Relaxed structures from a DFT study of Ga on Si's site at the triple Shockley stacking fault (5,3) on (0001) in SiC (P63mc); 4H polytype

They can include metastable forms, forms that only their symmetry keeps from distorting, and reference structures, such as a clean host or a free molecule. Many lattices were held, and may come from another functional. Learned potentials proposed many of the starting structures, and made any amorphous part.

A periodic cell with the fault and a point defect at one site (144 C, 1 Ga and 143 Si atoms, charge -1), relaxed in r2SCAN:
288
Lattice="9.2277 -5.3276 0 0 10.6552 0 -1.538 -0.8879 30.1988" pbc="T T T"
Si 4.614 -2.664 0.009
Si 7.69 -2.664 0.009
Si 0 0 0.009
Si 3.076 0 0.009
Si 6.152 0 0.009
Si 1.538 2.664 0.009
Si 4.614 2.664 0.009
Si 7.69 2.664 0.009
Si 0.001 5.327 0.009
Si 3.076 5.328 0.009
Si 6.152 5.327 0.009
Si 1.539 7.991 0.009
C 4.615 -2.664 1.9
C 7.691 -2.664 1.9
C 0.001 0 1.9
C 3.077 0 1.9
C 6.153 0 1.9
C 1.539 2.664 1.9
C 4.615 2.664 1.9
C 7.691 2.664 1.9
C 0.001 5.328 1.9
C 3.077 5.328 1.9
C 6.153 5.328 1.9
C 1.539 7.991 1.9
Si 6.153 -3.552 2.527
Si 1.539 -0.888 2.527
Si 4.615 -0.888 2.527
Si 7.691 -0.888 2.527
Si 0.001 1.776 2.527
Si 3.077 1.776 2.527
Si 6.153 1.776 2.527
Si 1.539 4.44 2.527
Si 4.615 4.44 2.527
Si 7.691 4.44 2.527
Si 0.001 7.103 2.527
Si 3.077 7.103 2.527
C 6.153 -3.552 4.41
C 1.539 -0.888 4.409
C 4.615 -0.888 4.409
C 7.691 -0.888 4.41
C 0.001 1.776 4.409
C 3.077 1.776 4.41
C 6.153 1.776 4.41
C 1.539 4.44 4.409
C 4.614 4.44 4.409
C 7.69 4.44 4.41
C 0.001 7.103 4.41
C 3.077 7.104 4.41
Si 7.69 -4.44 5.046
Si 3.077 -1.775 5.045
Si 6.153 -1.776 5.046
Si 1.539 0.888 5.046
Si 4.615 0.888 5.046
Si 7.691 0.888 5.046
Si 0.001 3.552 5.045
Si 3.077 3.552 5.046
Si 6.152 3.551 5.045
Si 1.539 6.216 5.046
Si 4.615 6.216 5.046
Si 0.001 8.879 5.046
C 7.69 -4.44 6.933
C 3.077 -1.775 6.931
C 6.153 -1.776 6.934
C 1.539 0.888 6.933
C 4.615 0.888 6.933
C 7.691 0.888 6.933
C 0.002 3.551 6.931
C 3.077 3.551 6.933
C 6.152 3.551 6.931
C 1.539 6.216 6.933
C 4.615 6.216 6.933
C 0.001 8.879 6.933
Si 6.152 -3.552 7.565
Si 1.539 -0.888 7.565
Si 4.614 -0.888 7.565
Si 7.693 -0.889 7.563
Si 0.001 1.776 7.565
Si 3.077 1.776 7.566
Si 6.152 1.776 7.565
Si 1.539 4.439 7.565
Si 4.614 4.439 7.564
Si 7.689 4.439 7.563
Si 0.001 7.103 7.565
Si 3.077 7.106 7.563
C 6.153 -3.552 9.446
C 1.538 -0.887 9.444
C 4.615 -0.887 9.444
C 7.695 -0.891 9.441
C 0.002 1.775 9.444
C 3.077 1.776 9.446
C 6.152 1.775 9.444
C 1.54 4.439 9.444
C 4.614 4.44 9.444
C 7.686 4.437 9.441
C 0.001 7.104 9.446
C 3.076 7.108 9.441
Si 4.614 -2.662 10.079
Si 7.693 -2.665 10.079
Si -0.004 -0.003 10.074
Si 3.077 0.001 10.083
Si 6.158 -0.003 10.074
Si 1.54 2.663 10.084
Si 4.614 2.663 10.083
Si 7.688 2.663 10.079
Si 0.003 5.326 10.079
Si 3.077 5.333 10.074
Si 6.15 5.326 10.079
Si 1.539 7.994 10.079
C -0.011 -0.006 11.944
C 6.163 -0.006 11.944
C 3.076 5.34 11.944
C 4.615 -2.66 11.96
C 7.693 -2.667 11.96
C 3.076 0.002 11.961
C 1.54 2.663 11.962
C 4.612 2.663 11.961
C 7.687 2.661 11.96
C 0.004 5.326 11.96
C 6.148 5.327 11.96
C 1.537 7.995 11.96
Si 7.688 -4.444 12.592
Si 3.076 -1.77 12.595
Si 6.157 -1.776 12.592
Si 1.525 0.88 12.596
Si 4.628 0.88 12.596
Si 7.693 0.883 12.592
Si 0.006 3.548 12.595
Si 6.147 3.549 12.595
Si 3.076 3.567 12.596
Si 1.541 6.22 12.592
Si 4.611 6.22 12.592
Si -0.005 8.879 12.592
C 1.447 0.835 14.439
C 4.704 0.836 14.439
C 3.076 3.655 14.439
C 7.673 -4.444 14.477
C 3.076 -1.771 14.478
C 6.164 -1.788 14.477
C 7.707 0.883 14.477
C 0.005 3.549 14.478
C 6.147 3.548 14.478
C 1.533 6.232 14.477
C 4.618 6.232 14.477
C -0.013 8.867 14.477
Si 6.152 -3.552 15.099
Si 1.523 -0.885 15.093
Si 4.628 -0.884 15.093
Si 7.696 -0.892 15.1
Si -0.004 1.761 15.093
Ga 3.075 1.775 15.101
Si 6.155 1.761 15.093
Si 4.603 4.45 15.093
Si 7.683 4.436 15.099
Si 1.548 4.45 15.093
Si 0 7.103 15.099
Si 3.076 7.111 15.099
C 6.151 -3.552 16.992
C 1.538 -0.888 16.991
C 4.613 -0.887 16.992
C 7.69 -0.889 16.992
C 0.001 1.775 16.992
C 6.15 1.775 16.992
C 1.538 4.438 16.991
C 4.613 4.439 16.991
C 7.689 4.439 16.992
C 0 7.103 16.992
C 3.076 7.104 16.992
C 3.076 1.776 17.105
Si 4.614 -2.661 17.616
Si 7.692 -2.666 17.616
Si 0.002 0.001 17.616
Si 3.075 0.009 17.631
Si 6.149 0.001 17.617
Si 1.545 2.659 17.631
Si 4.606 2.659 17.631
Si 7.686 2.662 17.616
Si 0.003 5.326 17.616
Si 3.076 5.325 17.616
Si 6.149 5.326 17.616
Si 1.538 7.995 17.616
C 4.614 -2.665 19.517
C 7.688 -2.664 19.517
C 0.001 0 19.519
C 3.076 -0.012 19.534
C 6.151 0 19.519
C 1.527 2.67 19.534
C 4.624 2.669 19.534
C 7.691 2.664 19.517
C -0.001 5.328 19.517
C 3.076 5.326 19.519
C 6.153 5.328 19.517
C 1.538 7.99 19.517
Si 6.152 -3.552 20.135
Si 1.539 -0.89 20.14
Si 4.613 -0.891 20.14
Si 7.689 -0.888 20.135
Si -0.002 1.777 20.141
Si 3.076 1.775 20.132
Si 6.153 1.777 20.14
Si 1.535 4.44 20.14
Si 4.616 4.44 20.14
Si 7.691 4.44 20.135
Si 0 7.103 20.135
Si 3.076 7.102 20.135
C 6.152 -3.552 22.03
C 1.536 -0.89 22.034
C 4.616 -0.889 22.034
C 7.69 -0.889 22.03
C -0.003 1.774 22.034
C 3.076 1.776 22.03
C 6.154 1.774 22.034
C 1.538 4.442 22.033
C 4.614 4.442 22.034
C 7.689 4.439 22.03
C 0 7.103 22.03
C 3.076 7.104 22.03
Si 7.689 -4.441 22.652
Si 3.076 -1.776 22.652
Si 6.153 -1.777 22.653
Si 1.538 0.888 22.651
Si 4.614 0.888 22.652
Si 7.691 0.887 22.652
Si 0 3.551 22.652
Si 3.076 3.551 22.651
Si 6.151 3.551 22.652
Si 1.538 6.216 22.652
Si 4.614 6.216 22.652
Si -0.001 8.879 22.652
C 7.689 -4.441 24.544
C 3.076 -1.776 24.544
C 6.152 -1.777 24.544
C 1.538 0.888 24.544
C 4.614 0.887 24.544
C 7.69 0.887 24.544
C 0 3.551 24.544
C 3.076 3.552 24.544
C 6.152 3.551 24.544
C 1.538 6.216 24.544
C 4.614 6.216 24.544
C -0.001 8.879 24.544
Si 4.614 -2.664 25.172
Si 7.69 -2.665 25.171
Si 0 0 25.171
Si 3.076 0 25.171
Si 6.152 0 25.171
Si 1.538 2.663 25.171
Si 4.614 2.663 25.171
Si 7.689 2.663 25.172
Si 0 5.327 25.171
Si 3.076 5.328 25.171
Si 6.151 5.327 25.172
Si 1.538 7.991 25.171
C 4.614 -2.664 27.067
C 7.69 -2.664 27.067
C 0 0 27.066
C 3.076 0 27.066
C 6.152 0 27.066
C 1.538 2.664 27.067
C 4.614 2.664 27.066
C 7.69 2.663 27.067
C 0 5.327 27.067
C 3.076 5.328 27.066
C 6.152 5.327 27.067
C 1.538 7.991 27.067
Si 7.69 -4.44 27.689
Si 3.076 -1.776 27.689
Si 6.152 -1.776 27.689
Si 1.538 0.888 27.689
Si 4.614 0.888 27.689
Si 7.69 0.887 27.689
Si 0 3.552 27.689
Si 3.076 3.552 27.688
Si 6.152 3.551 27.689
Si 1.538 6.215 27.689
Si 4.614 6.215 27.689
Si 0 8.879 27.689
C 7.69 -4.44 29.576
C 3.076 -1.776 29.576
C 6.152 -1.776 29.576
C 1.538 0.888 29.576
C 4.614 0.888 29.576
C 7.69 0.888 29.576
C 0.001 3.551 29.576
C 3.076 3.552 29.576
C 6.152 3.552 29.576
C 1.539 6.216 29.575
C 4.614 6.215 29.576
C 0 8.879 29.576

A periodic cell with the fault and a point defect at one site (144 C, 1 Ga and 143 Si atoms, charge -1), relaxed in r2SCAN:
288
Lattice="9.2277 -5.3276 0 0 10.6552 0 -1.538 -0.8879 30.1988" pbc="T T T"
Si 4.615 -2.664 0.008
Si 7.69 -2.664 0.008
Si 0.001 -0.001 0.008
Si 3.077 -0.001 0.008
Si 6.153 -0.001 0.008
Si 1.539 2.663 0.008
Si 4.614 2.663 0.008
Si 7.69 2.663 0.008
Si 0.001 5.327 0.008
Si 3.077 5.327 0.008
Si 6.152 5.327 0.008
Si 1.539 7.991 0.008
C 4.615 -2.664 1.901
C 7.691 -2.664 1.901
C 0.001 -0.001 1.901
C 3.077 -0.001 1.901
C 6.153 -0.001 1.901
C 1.539 2.663 1.901
C 4.615 2.663 1.901
C 7.691 2.663 1.901
C 0.001 5.327 1.901
C 3.077 5.327 1.901
C 6.153 5.327 1.901
C 1.539 7.991 1.901
Si 6.153 -3.552 2.526
Si 1.539 -0.889 2.525
Si 4.615 -0.889 2.526
Si 7.691 -0.889 2.526
Si 0.001 1.775 2.526
Si 3.077 1.775 2.526
Si 6.153 1.775 2.526
Si 1.539 4.439 2.526
Si 4.615 4.439 2.526
Si 7.691 4.439 2.526
Si 0.001 7.103 2.526
Si 3.077 7.103 2.526
C 6.153 -3.552 4.411
C 1.539 -0.889 4.41
C 4.615 -0.889 4.411
C 7.691 -0.889 4.411
C 0.001 1.775 4.41
C 3.077 1.775 4.411
C 6.153 1.775 4.411
C 1.539 4.439 4.411
C 4.615 4.439 4.411
C 7.691 4.439 4.411
C 0.001 7.103 4.411
C 3.077 7.103 4.411
Si 7.691 -4.44 5.044
Si 3.077 -1.777 5.045
Si 6.153 -1.776 5.045
Si 1.539 0.887 5.044
Si 4.615 0.887 5.045
Si 7.691 0.887 5.045
Si 0.001 3.551 5.045
Si 3.077 3.551 5.045
Si 6.153 3.551 5.045
Si 1.539 6.215 5.045
Si 4.615 6.215 5.045
Si 0.001 8.879 5.044
C 7.691 -4.44 6.933
C 3.077 -1.777 6.934
C 6.153 -1.777 6.934
C 1.539 0.887 6.933
C 4.615 0.887 6.934
C 7.691 0.887 6.934
C 0.001 3.551 6.934
C 3.077 3.551 6.934
C 6.153 3.551 6.934
C 1.539 6.215 6.934
C 4.615 6.215 6.934
C 0.001 8.879 6.933
Si 6.153 -3.553 7.563
Si 1.538 -0.889 7.563
Si 4.615 -0.889 7.564
Si 7.691 -0.889 7.564
Si 0.001 1.775 7.563
Si 3.076 1.775 7.563
Si 6.153 1.775 7.564
Si 1.539 4.439 7.564
Si 4.615 4.439 7.564
Si 7.691 4.439 7.564
Si 0.001 7.103 7.563
Si 3.077 7.103 7.564
C 6.154 -3.553 9.443
C 1.539 -0.889 9.445
C 4.615 -0.889 9.445
C 7.691 -0.889 9.445
C 0.001 1.775 9.445
C 3.076 1.774 9.443
C 6.153 1.775 9.445
C 1.539 4.439 9.445
C 4.615 4.439 9.445
C 7.691 4.439 9.445
C 0.001 7.104 9.443
C 3.077 7.103 9.445
Si 4.616 -2.666 10.077
Si 7.691 -2.665 10.078
Si 0.001 -0.001 10.08
Si 3.076 -0.001 10.078
Si 6.153 -0.001 10.079
Si 1.539 2.662 10.078
Si 4.613 2.662 10.077
Si 7.691 2.663 10.078
Si 0.001 5.329 10.077
Si 3.077 5.327 10.079
Si 6.153 5.327 10.078
Si 1.538 7.991 10.078
C 4.618 -2.667 11.955
C 7.691 -2.665 11.958
C 0 -0.001 11.96
C 3.076 -0.002 11.958
C 6.152 -0.001 11.96
C 1.537 2.663 11.958
C 4.61 2.661 11.955
C 7.69 2.664 11.958
C 0 5.332 11.955
C 3.076 5.327 11.96
C 6.153 5.326 11.958
C 1.538 7.992 11.958
Si 7.691 -4.441 12.597
Si 3.081 -1.78 12.588
Si 6.154 -1.778 12.593
Si 1.537 0.886 12.597
Si 4.612 0.886 12.593
Si 7.69 0.89 12.593
Si 3.074 3.55 12.593
Si 6.147 3.548 12.588
Si 0.001 3.557 12.588
Si 1.538 6.217 12.593
Si 4.616 6.213 12.593
Si 0 8.88 12.597
C 7.692 -4.442 14.475
C 3.086 -1.783 14.458
C 6.156 -1.778 14.474
C 1.536 0.886 14.475
C 4.611 0.884 14.474
C 7.689 0.891 14.474
C 3.072 3.55 14.474
C 6.141 3.545 14.458
C 0 3.563 14.458
C 1.539 6.219 14.474
C 4.617 6.212 14.474
C 0 8.881 14.475
Si 6.158 -3.556 15.109
Si 1.551 -0.896 15.111
Si 4.616 -0.893 15.105
Si 7.692 -0.885 15.106
Si 0 1.79 15.111
Si 3.071 1.772 15.109
Si 6.147 1.775 15.105
Si 1.536 4.443 15.105
Si 4.612 4.434 15.106
Si 7.677 4.431 15.111
Si 0 7.109 15.109
Si 3.081 7.103 15.105
C 6.157 -3.556 16.992
C 1.628 -0.941 16.953
C 4.631 -0.894 16.99
C 7.685 -0.871 16.99
C 3.071 1.772 16.991
C 6.139 1.762 16.99
C 0 1.879 16.953
C 4.596 4.434 16.99
C 7.6 4.387 16.953
C 1.542 4.456 16.99
C 0 7.109 16.991
C 3.089 7.09 16.99
Si 4.621 -2.669 17.617
Si 7.702 -2.653 17.611
Ga 0 -0.001 17.622
Si 3.079 -0.017 17.611
Si 6.152 -0.001 17.617
Si 1.526 2.674 17.611
Si 4.607 2.659 17.617
Si 7.674 2.668 17.61
Si 0 5.335 17.617
Si 3.076 5.327 17.617
Si 6.148 5.311 17.611
Si 1.554 7.995 17.611
C 4.615 -2.665 19.515
C 7.693 -2.664 19.514
C 3.075 -0.003 19.514
C 6.152 -0.001 19.516
C 1.535 2.664 19.514
C 4.612 2.662 19.515
C 7.688 2.665 19.514
C 0 5.328 19.515
C 3.076 5.327 19.516
C 6.153 5.324 19.514
C 1.54 7.993 19.514
C 0 -0.001 19.627
Si 6.156 -3.555 20.129
Si 1.53 -0.884 20.149
Si 4.612 -0.888 20.133
Si 7.691 -0.891 20.133
Si 0 1.766 20.149
Si 3.071 1.772 20.129
Si 6.153 1.777 20.133
Si 1.537 4.437 20.133
Si 4.616 4.439 20.133
Si 7.698 4.444 20.149
Si 0 7.108 20.129
Si 3.075 7.105 20.133
C 6.153 -3.553 22.027
C 1.548 -0.894 22.046
C 4.615 -0.89 22.029
C 7.691 -0.887 22.029
C 0 1.787 22.047
C 3.075 1.774 22.027
C 6.15 1.775 22.029
C 1.537 4.441 22.029
C 4.613 4.438 22.029
C 7.68 4.433 22.047
C 0 7.104 22.027
C 3.078 7.103 22.029
Si 6.153 -1.777 22.648
Si 4.613 0.886 22.648
Si 7.69 0.889 22.648
Si 3.074 3.55 22.648
Si 1.538 6.217 22.648
Si 4.615 6.214 22.648
Si 7.691 -4.441 22.653
Si 3.079 -1.778 22.656
Si 1.537 0.887 22.653
Si 6.149 3.549 22.656
Si 0 3.555 22.656
Si 0 8.88 22.653
C 7.689 -4.44 24.547
C 3.08 -1.779 24.549
C 6.153 -1.777 24.543
C 1.539 0.888 24.547
C 4.613 0.887 24.543
C 7.69 0.888 24.543
C 6.148 3.549 24.549
C 0 3.555 24.549
C 3.075 3.551 24.543
C 1.538 6.216 24.543
C 4.615 6.214 24.543
C 0 8.878 24.547
Si 4.616 -2.666 25.171
Si 7.69 -2.664 25.171
Si 0 -0.001 25.171
Si 3.076 -0.002 25.171
Si 6.152 -0.001 25.168
Si 1.537 2.664 25.171
Si 4.612 2.662 25.171
Si 7.689 2.663 25.171
Si 0 5.329 25.171
Si 3.076 5.327 25.168
Si 6.151 5.326 25.171
Si 1.539 7.991 25.171
C 4.616 -2.665 27.068
C 7.69 -2.664 27.068
C 0 -0.001 27.068
C 3.077 -0.001 27.068
C 6.152 -0.001 27.066
C 1.538 2.664 27.068
C 4.613 2.662 27.068
C 7.69 2.663 27.068
C 0 5.329 27.068
C 3.076 5.327 27.066
C 6.152 5.327 27.068
C 1.539 7.991 27.068
Si 7.69 -4.44 27.688
Si 3.077 -1.777 27.688
Si 6.153 -1.776 27.688
Si 1.538 0.887 27.688
Si 4.614 0.887 27.688
Si 7.69 0.888 27.688
Si 0 3.552 27.688
Si 3.076 3.551 27.688
Si 6.152 3.551 27.688
Si 1.539 6.215 27.688
Si 4.614 6.215 27.688
Si 0 8.879 27.688
C 7.69 -4.44 29.577
C 3.077 -1.777 29.577
C 6.153 -1.776 29.577
C 1.539 0.887 29.577
C 4.615 0.887 29.577
C 7.69 0.887 29.577
C 0.001 3.551 29.577
C 3.076 3.551 29.577
C 6.152 3.551 29.577
C 1.539 6.215 29.577
C 4.614 6.215 29.577
C 0.001 8.879 29.577

A periodic cell with the fault and a point defect at one site (144 C, 1 Ga and 143 Si atoms, charge -1), relaxed in r2SCAN:
288
Lattice="9.2277 -5.3276 0 0 10.6552 0 -1.538 -0.8879 30.1988" pbc="T T T"
Si 4.614 -2.664 0.009
Si 7.69 -2.664 0.009
Si 0 0 0.009
Si 3.076 0 0.009
Si 6.152 0 0.009
Si 1.538 2.664 0.009
Si 4.614 2.664 0.009
Si 7.69 2.664 0.009
Si 0 5.327 0.009
Si 3.076 5.327 0.009
Si 6.152 5.327 0.009
Si 1.538 7.991 0.009
C 4.614 -2.664 1.898
C 7.69 -2.664 1.898
C 0 0 1.898
C 3.076 0 1.898
C 6.152 0 1.898
C 1.538 2.664 1.898
C 4.614 2.663 1.898
C 7.69 2.664 1.898
C 0 5.328 1.898
C 3.076 5.328 1.898
C 6.152 5.327 1.898
C 1.538 7.991 1.898
Si 6.152 -3.552 2.527
Si 1.538 -0.888 2.527
Si 4.614 -0.888 2.527
Si 7.69 -0.888 2.527
Si 0 1.776 2.527
Si 3.076 1.776 2.528
Si 6.152 1.775 2.527
Si 1.538 4.44 2.527
Si 4.614 4.44 2.527
Si 7.69 4.439 2.527
Si 0 7.103 2.527
Si 3.076 7.103 2.527
C 6.152 -3.553 4.407
C 1.538 -0.888 4.408
C 4.614 -0.888 4.408
C 7.69 -0.888 4.407
C 0 1.776 4.408
C 3.076 1.775 4.408
C 6.152 1.775 4.407
C 1.538 4.44 4.408
C 4.613 4.44 4.407
C 7.689 4.439 4.408
C -0.001 7.104 4.407
C 3.077 7.104 4.407
Si 7.69 -4.44 5.046
Si 3.076 -1.776 5.046
Si 6.154 -1.777 5.044
Si 1.538 0.888 5.048
Si 4.614 0.888 5.046
Si 7.69 0.888 5.046
Si 0 3.551 5.046
Si 3.076 3.551 5.046
Si 6.15 3.55 5.044
Si 1.538 6.217 5.044
Si 4.614 6.215 5.046
Si 0 8.879 5.046
C 7.69 -4.441 6.931
C 3.076 -1.775 6.931
C 6.156 -1.779 6.928
C 1.538 0.888 6.933
C 4.613 0.886 6.931
C 7.69 0.887 6.933
C 6.147 3.549 6.928
C 0.001 3.551 6.931
C 3.075 3.551 6.931
C 1.538 6.22 6.928
C 4.614 6.215 6.933
C 0 8.88 6.931
Si 6.154 -3.553 7.565
Si 1.538 -0.887 7.569
Si 4.619 -0.891 7.56
Si 7.692 -0.89 7.565
Si 0.001 1.775 7.569
Si 3.075 1.775 7.569
Si 6.15 1.774 7.565
Si 1.538 4.445 7.56
Si 4.612 4.438 7.565
Si 7.684 4.436 7.56
Si 0 7.106 7.565
Si 3.076 7.106 7.565
C 6.155 -3.555 9.445
C 1.538 -0.886 9.447
C 4.624 -0.895 9.43
C 7.694 -0.89 9.445
C 0.002 1.774 9.446
C 3.074 1.774 9.447
C 6.149 1.772 9.445
C 4.61 4.438 9.445
C 7.678 4.433 9.429
C 1.538 4.452 9.43
C -0.001 7.107 9.445
C 3.077 7.107 9.445
Si 4.618 -2.664 10.078
Si 7.695 -2.668 10.08
Si -0.014 -0.008 10.082
Si 3.089 -0.008 10.082
Si 6.154 -0.005 10.077
Si 1.538 2.679 10.082
Si 4.608 2.66 10.08
Si 7.684 2.663 10.078
Si 0.002 5.331 10.078
Si 3.073 5.331 10.078
Si 6.149 5.323 10.077
Si 1.538 7.997 10.08
C -0.091 -0.053 11.925
C 3.165 -0.053 11.925
C 1.538 2.767 11.925
C 4.626 -2.677 11.963
C 7.694 -2.667 11.963
C 6.168 -0.005 11.963
C 4.609 2.66 11.963
C 7.677 2.651 11.963
C -0.005 5.344 11.963
C 3.08 5.344 11.963
C 6.134 5.322 11.963
C 1.537 7.997 11.963
Si 7.685 -4.455 12.578
Si 3.09 -1.773 12.579
Si 6.158 -1.78 12.585
Ga 1.537 0.887 12.588
Si 4.617 0.873 12.578
Si 7.689 0.887 12.586
Si 6.145 3.547 12.585
Si 0.01 3.562 12.578
Si 3.065 3.561 12.579
Si 1.538 6.223 12.585
Si 4.614 6.215 12.586
Si -0.015 8.883 12.578
C 7.691 -4.439 14.478
C 3.074 -1.776 14.478
C 6.152 -1.776 14.478
C 4.612 0.888 14.478
C 7.689 0.888 14.48
C 0 3.55 14.478
C 3.075 3.55 14.478
C 6.151 3.551 14.478
C 1.538 6.216 14.478
C 4.614 6.215 14.48
C 0 8.88 14.478
C 1.538 0.887 14.591
Si 6.155 -3.553 15.098
Si 1.538 -0.878 15.113
Si 4.611 -0.887 15.097
Si 7.692 -0.89 15.098
Si 0.008 1.771 15.113
Si 3.067 1.77 15.113
Si 6.148 1.774 15.098
Si 1.538 4.436 15.097
Si 4.611 4.437 15.098
Si 7.692 4.441 15.097
Si 0 7.107 15.098
Si 3.075 7.106 15.098
C 6.151 -3.551 16.994
C 1.538 -0.9 17.011
C 4.613 -0.888 16.994
C 7.688 -0.888 16.994
C -0.01 1.781 17.011
C 3.086 1.781 17.011
C 6.152 1.777 16.994
C 1.538 4.439 16.994
C 4.615 4.439 16.994
C 7.69 4.44 16.993
C 0 7.102 16.994
C 3.075 7.102 16.994
Si 4.612 -2.664 17.618
Si 7.687 -2.662 17.626
Si 0.001 0.001 17.622
Si 3.074 0 17.622
Si 6.151 0.001 17.618
Si 1.538 2.662 17.622
Si 4.617 2.665 17.626
Si 7.691 2.664 17.618
Si -0.001 5.326 17.618
Si 3.076 5.326 17.618
Si 6.152 5.328 17.618
Si 1.538 7.988 17.626
C 4.613 -2.664 19.518
C 7.686 -2.662 19.524
C 0 0 19.522
C 3.077 0 19.522
C 6.152 0.001 19.518
C 1.538 2.664 19.522
C 4.617 2.666 19.524
C 7.691 2.664 19.518
C -0.001 5.327 19.518
C 3.077 5.327 19.518
C 6.153 5.329 19.518
C 1.538 7.987 19.524
Si 6.151 -3.551 20.139
Si 1.538 -0.889 20.138
Si 4.614 -0.888 20.138
Si 7.689 -0.887 20.139
Si -0.001 1.776 20.138
Si 3.077 1.776 20.138
Si 6.153 1.777 20.139
Si 1.538 4.439 20.138
Si 4.615 4.44 20.139
Si 7.69 4.44 20.138
Si 0 7.102 20.139
Si 3.076 7.102 20.139
C 6.151 -3.552 22.03
C 1.538 -0.888 22.03
C 4.615 -0.888 22.03
C 7.69 -0.887 22.031
C 0 1.776 22.03
C 3.076 1.776 22.03
C 6.153 1.775 22.031
C 1.538 4.44 22.03
C 4.614 4.44 22.03
C 7.69 4.439 22.03
C -0.001 7.103 22.031
C 3.077 7.103 22.03
Si 7.69 -4.44 22.652
Si 3.076 -1.776 22.652
Si 6.152 -1.776 22.653
Si 1.538 0.888 22.652
Si 4.614 0.888 22.652
Si 7.69 0.888 22.654
Si 0 3.552 22.652
Si 3.076 3.552 22.652
Si 6.152 3.552 22.653
Si 1.538 6.216 22.653
Si 4.614 6.216 22.654
Si 0 8.879 22.652
C 7.689 -4.44 24.542
C 3.076 -1.776 24.542
C 6.152 -1.776 24.542
C 1.538 0.888 24.542
C 4.614 0.888 24.542
C 7.69 0.888 24.543
C 0 3.552 24.542
C 3.076 3.552 24.542
C 6.152 3.551 24.542
C 1.538 6.215 24.542
C 4.614 6.215 24.543
C 0 8.879 24.542
Si 4.614 -2.664 25.172
Si 7.69 -2.664 25.171
Si 0 0 25.171
Si 3.076 0 25.171
Si 6.152 0 25.172
Si 1.538 2.664 25.171
Si 4.614 2.664 25.171
Si 7.69 2.664 25.172
Si 0 5.327 25.172
Si 3.076 5.327 25.172
Si 6.152 5.327 25.172
Si 1.538 7.991 25.171
C 4.614 -2.664 27.065
C 7.69 -2.664 27.065
C 0 0 27.065
C 3.076 0 27.065
C 6.152 0 27.065
C 1.538 2.664 27.065
C 4.614 2.664 27.064
C 7.69 2.664 27.065
C 0 5.327 27.065
C 3.076 5.327 27.065
C 6.152 5.327 27.065
C 1.538 7.991 27.065
Si 7.69 -4.44 27.689
Si 3.076 -1.776 27.689
Si 6.152 -1.776 27.689
Si 1.538 0.888 27.689
Si 4.614 0.888 27.689
Si 7.69 0.888 27.689
Si 0 3.552 27.689
Si 3.076 3.551 27.689
Si 6.152 3.551 27.689
Si 1.538 6.216 27.689
Si 4.614 6.215 27.689
Si 0 8.879 27.689
C 7.69 -4.44 29.574
C 3.076 -1.776 29.574
C 6.152 -1.776 29.574
C 1.538 0.888 29.574
C 4.614 0.888 29.574
C 7.69 0.888 29.574
C 0 3.551 29.574
C 3.076 3.552 29.574
C 6.152 3.552 29.574
C 1.538 6.216 29.574
C 4.614 6.215 29.574
C 0 8.879 29.574
